Relaxed structures: Fm-3m Pt(100) on P21/c NdS2(100)

4 cells of Pt(100) on 1 of NdS2(100), with [001] along [010]; the film is strained by +2.5% and +2.1% in the plane and −3.9% along its normal. The learned potential PET-MAD placed the film on the substrate, for up to three pairs of terminations. DFT then relaxed up to 6 Å on each side of the interface, with the rest of the substrate held and the rest of the film rigid, and the same atoms of each slab alone.

The interface (12 Nd, 24 Pt and 24 S atoms), relaxed in r2SCAN+rVV10:
60
Lattice="4.0351 0 0 0 8.0378 0 0 0 48" pbc="T T F"
S 1.075 1.015 7.085
S 0.944 5.035 7.087
Nd 3.2 2.971 7.919
Nd 2.854 6.991 7.918
S 3.411 0.851 10.202
S 1.396 3.16 10.159
S 2.641 4.869 10.202
S 0.62 7.18 10.16
Nd 1.167 1.036 12.47
Nd 0.85 5.054 12.47
S 3.071 3.005 13.211
S 2.981 7.024 13.211
S 1.054 1.003 15.365
S 0.964 5.022 15.365
Nd 3.185 2.973 16.106
Nd 2.868 6.992 16.106
S 1.391 3.153 18.317
S 0.626 7.172 18.317
S 3.409 0.858 18.358
S 2.644 4.877 18.358
Nd 1.167 1.038 20.569
Nd 0.85 5.057 20.569
S 3.071 3.008 21.309
S 2.981 7.027 21.309
S 1.054 1.006 23.464
S 0.964 5.025 23.464
Nd 3.185 2.976 24.204
Nd 2.868 6.995 24.204
S 1.404 3.151 26.434
S 0.604 7.177 26.422
S 3.379 0.869 26.452
S 2.659 4.881 26.469
Nd 1.151 1.065 28.666
Nd 0.822 5.099 28.663
S 2.978 7.072 29.441
S 3.042 3.04 29.494
Pt 0.028 1.973 31.345
Pt 1.931 4.097 31.332
Pt 1.96 0.039 31.388
Pt 4.027 6.031 31.396
Pt 4.021 0.047 33.315
Pt 1.982 2.026 33.297
Pt 4.008 4.037 33.294
Pt 1.963 6.023 33.314
Pt 1.991 0.016 35.178
Pt 4.003 2.035 35.181
Pt 1.984 4.032 35.179
Pt 3.994 6.047 35.176
Pt 4.002 0.018 37.031
Pt 1.984 2.027 37.031
Pt 4.002 4.037 37.031
Pt 1.984 6.046 37.031
Pt 1.986 0.018 38.916
Pt 4.003 2.027 38.916
Pt 1.986 4.037 38.916
Pt 4.003 6.046 38.916
Pt 4.004 0.019 40.754
Pt 1.986 2.029 40.754
Pt 4.004 4.038 40.754
Pt 1.986 6.048 40.754

The slab of P21/c NdS2(100) alone (12 Nd and 24 S atoms), relaxed in r2SCAN+rVV10:
36
Lattice="4.0351 0 0 0 8.0378 0 0 0 35.84" pbc="T T F"
S 1.075 1.015 6.668
S 0.944 5.035 6.671
Nd 3.2 2.971 7.503
Nd 2.854 6.991 7.502
S 1.396 3.16 9.743
S 0.62 7.18 9.744
S 3.411 0.851 9.786
S 2.641 4.869 9.786
Nd 1.167 1.036 12.054
Nd 0.85 5.054 12.054
S 3.071 3.005 12.794
S 2.981 7.024 12.794
S 1.054 1.003 14.949
S 0.964 5.022 14.949
Nd 3.185 2.973 15.689
Nd 2.868 6.992 15.689
S 3.409 0.858 17.941
S 1.391 3.153 17.9
S 2.644 4.877 17.941
S 0.626 7.172 17.9
Nd 1.167 1.038 20.152
Nd 0.85 5.057 20.152
S 3.071 3.008 20.893
S 2.981 7.027 20.893
S 1.054 1.006 23.047
S 0.964 5.025 23.047
Nd 3.185 2.976 23.788
Nd 2.868 6.995 23.788
S 3.42 0.864 26.046
S 1.382 3.147 25.999
S 2.634 4.883 26.046
S 0.636 7.166 25.999
Nd 1.213 1.066 28.229
Nd 0.807 5.085 28.229
S 3.117 2.992 29.072
S 2.938 7.011 29.072

The strained slab of Fm-3m Pt(100) alone (24 Pt atoms), relaxed in r2SCAN+rVV10:
24
Lattice="4.0351 0 0 0 8.0378 0 0 0 22.4" pbc="T T F"
Pt 3.976 2.006 6.595
Pt 1.958 4.015 6.595
Pt 3.976 6.024 6.595
Pt 1.958 8.034 6.595
Pt 1.958 2.006 8.412
Pt 3.975 4.015 8.412
Pt 1.958 6.024 8.412
Pt 3.975 8.034 8.412
Pt 3.975 2.006 10.269
Pt 1.958 4.015 10.269
Pt 3.975 6.024 10.269
Pt 1.958 8.034 10.269
Pt 1.958 2.005 12.142
Pt 3.975 4.015 12.142
Pt 1.958 6.024 12.142
Pt 3.975 8.034 12.142
Pt 3.977 2.005 14.027
Pt 1.959 4.015 14.027
Pt 3.977 6.024 14.027
Pt 1.959 8.034 14.027
Pt 1.96 2.006 15.864
Pt 3.977 4.016 15.864
Pt 1.96 6.025 15.864
Pt 3.977 8.035 15.864
